Relaxed structures: P-3m1 Co2AlSi2(11-20) on P63/mmc Ru(0001)

2 cells of Co2AlSi2(11-20) on 10 of Ru(0001), with [0001] along [1-100]; the film is strained by +2.1% and +0.3% in the plane and −0.6% along its normal. The learned potential PET-MAD placed the film on the substrate, for up to three pairs of terminations. DFT then relaxed up to 6 Å on each side of the interface, with the rest of the substrate held and the rest of the film rigid, and the same atoms of each slab alone.

The interface (12 Al, 24 Co, 60 Ru and 24 Si atoms), relaxed in r2SCAN+rVV10:
120
Lattice="0 4.6751 0 -13.4958 0 0 0 0 35.84" pbc="T T F"
Ru -10.796 1.557 6.698
Ru -8.097 1.557 6.698
Ru -5.397 1.557 6.698
Ru -2.698 1.557 6.698
Ru 0.001 1.557 6.698
Ru -12.145 3.895 6.698
Ru -9.446 3.895 6.698
Ru -6.747 3.895 6.698
Ru -4.048 3.895 6.698
Ru -1.349 3.895 6.698
Ru -12.146 0.779 8.75
Ru -9.447 0.779 8.75
Ru -6.748 0.779 8.75
Ru -4.049 0.779 8.75
Ru -1.349 0.779 8.75
Ru -10.796 3.117 8.75
Ru -8.097 3.117 8.75
Ru -5.398 3.117 8.75
Ru -2.699 3.117 8.75
Ru 0 3.117 8.75
Ru -10.797 1.557 10.902
Ru -8.098 1.557 10.902
Ru -5.399 1.557 10.902
Ru -2.7 1.557 10.902
Ru -0.001 1.557 10.902
Ru -12.147 3.895 10.902
Ru -9.448 3.895 10.902
Ru -6.749 3.895 10.902
Ru -4.049 3.895 10.902
Ru -1.35 3.895 10.902
Ru -12.142 0.771 13.039
Ru -10.789 3.129 13.049
Ru -0.012 3.127 13.032
Ru -9.443 0.776 13.064
Ru -6.748 0.767 13.069
Ru -4.051 0.772 13.064
Ru -1.364 0.776 13.051
Ru -8.087 3.118 13.06
Ru -5.396 3.121 13.09
Ru -2.712 3.124 13.053
Ru -13.484 1.572 15.077
Ru -10.822 1.565 15.128
Ru -8.104 1.567 15.184
Ru -5.406 1.559 15.2
Ru -2.692 1.596 15.184
Ru -12.163 3.895 15.16
Ru -9.421 3.868 15.173
Ru -6.754 3.854 15.215
Ru -4.04 3.897 15.219
Ru -1.366 3.886 15.171
Ru -9.557 0.741 17.174
Ru -12.132 0.752 17.235
Ru -6.796 0.753 17.233
Ru -4.01 0.83 17.235
Ru -1.27 0.793 17.156
Ru -0.022 3.089 17.235
Ru -10.794 3.161 17.233
Ru -8.084 3.082 17.38
Ru -5.402 3.103 17.408
Ru -2.74 3.145 17.372
Al -2.074 0.59 19.373
Al -8.645 0.886 19.366
Co -13.254 1.503 19.372
Si -6.607 3.903 19.437
Co -4.323 4.53 19.444
Co -10.963 4.661 19.398
Co -6.403 1.655 19.461
Si -11.021 2.325 19.484
Si -4.135 2.284 19.459
Si -13.175 3.833 19.487
Co -7.62 0.046 21.327
Al -12.111 0.753 21.332
Co -9.849 1.527 21.317
Co -3.103 1.45 21.323
Si -0.871 2.35 21.325
Si -9.848 3.818 21.333
Co -0.87 4.641 21.318
Al -5.36 0.741 21.354
Si -7.591 2.426 21.378
Si -3.127 3.747 21.379
Al -1.98 0.738 23.272
Al -8.739 0.76 23.273
Co -13.236 1.505 23.258
Co -6.487 1.521 23.272
Si -10.986 2.384 23.262
Si -4.241 2.363 23.282
Si -13.231 3.787 23.263
Si -6.48 3.807 23.282
Co -4.231 4.649 23.272
Co -10.98 4.666 23.259
Al -12.109 0.751 25.195
Al -5.361 0.751 25.195
Co -9.86 1.511 25.19
Co -3.112 1.511 25.19
Si -7.6 2.376 25.209
Si -0.852 2.376 25.209
Si -9.869 3.794 25.21
Si -3.121 3.794 25.21
Co -7.608 4.659 25.191
Co -0.861 4.659 25.191
Al -8.735 0.752 27.1
Al -1.987 0.752 27.1
Co -13.214 1.52 27.111
Co -6.466 1.52 27.111
Co -11.004 4.654 27.11
Co -4.256 4.654 27.11
Si -10.99 2.361 27.175
Si -4.242 2.361 27.175
Si -13.23 3.813 27.175
Si -6.482 3.813 27.175
Co -7.627 0.024 28.995
Co -0.879 0.024 28.995
Co -9.838 1.479 28.995
Co -3.09 1.479 28.995
Si -7.678 2.395 28.975
Si -0.93 2.395 28.975
Si -9.787 3.785 28.972
Si -3.039 3.785 28.972
Al -12.109 0.748 29.193
Al -5.361 0.748 29.193

The strained slab of P-3m1 Co2AlSi2(11-20) alone (12 Al, 24 Co and 24 Si atoms), relaxed in r2SCAN+rVV10:
60
Lattice="0 4.6751 0 -13.4958 0 0 0 0 23.04" pbc="T T F"
Al -8.737 0.743 6.573
Al -1.989 0.742 6.573
Co -11.008 0.016 6.752
Co -4.26 0.016 6.752
Co -13.214 1.469 6.752
Co -6.466 1.47 6.752
Si -11.045 2.388 6.776
Si -4.297 2.388 6.776
Si -13.177 3.772 6.777
Si -6.429 3.773 6.776
Co -9.839 1.515 8.642
Co -3.091 1.515 8.642
Si -7.62 2.358 8.588
Si -0.872 2.358 8.588
Si -9.855 3.802 8.588
Si -3.107 3.802 8.589
Co -7.636 4.645 8.642
Co -0.888 4.645 8.643
Al -12.111 0.742 8.651
Al -5.364 0.742 8.651
Al -8.737 0.742 10.56
Al -1.989 0.742 10.56
Co -13.238 1.508 10.558
Co -6.49 1.508 10.558
Si -10.982 2.376 10.553
Si -4.234 2.376 10.553
Si -13.241 3.783 10.553
Si -6.493 3.783 10.553
Co -10.985 4.651 10.558
Co -4.237 4.651 10.558
Al -12.112 0.745 12.482
Al -5.364 0.745 12.482
Co -9.863 1.504 12.476
Co -3.115 1.504 12.476
Si -7.603 2.37 12.495
Si -0.855 2.37 12.495
Si -9.872 3.788 12.496
Si -3.124 3.788 12.496
Co -7.611 4.653 12.477
Co -0.863 4.653 12.477
Al -8.738 0.746 14.386
Al -1.99 0.746 14.386
Co -13.217 1.514 14.398
Co -6.469 1.514 14.398
Co -11.007 4.647 14.396
Co -4.259 4.647 14.396
Si -10.993 2.355 14.461
Si -4.245 2.355 14.461
Si -13.233 3.807 14.462
Si -6.485 3.807 14.462
Co -7.63 0.017 16.281
Co -0.882 0.017 16.281
Co -9.841 1.473 16.282
Co -3.093 1.473 16.282
Si -7.681 2.389 16.261
Si -0.933 2.389 16.261
Si -9.79 3.779 16.258
Si -3.042 3.779 16.258
Al -12.112 0.742 16.479
Al -5.364 0.742 16.479
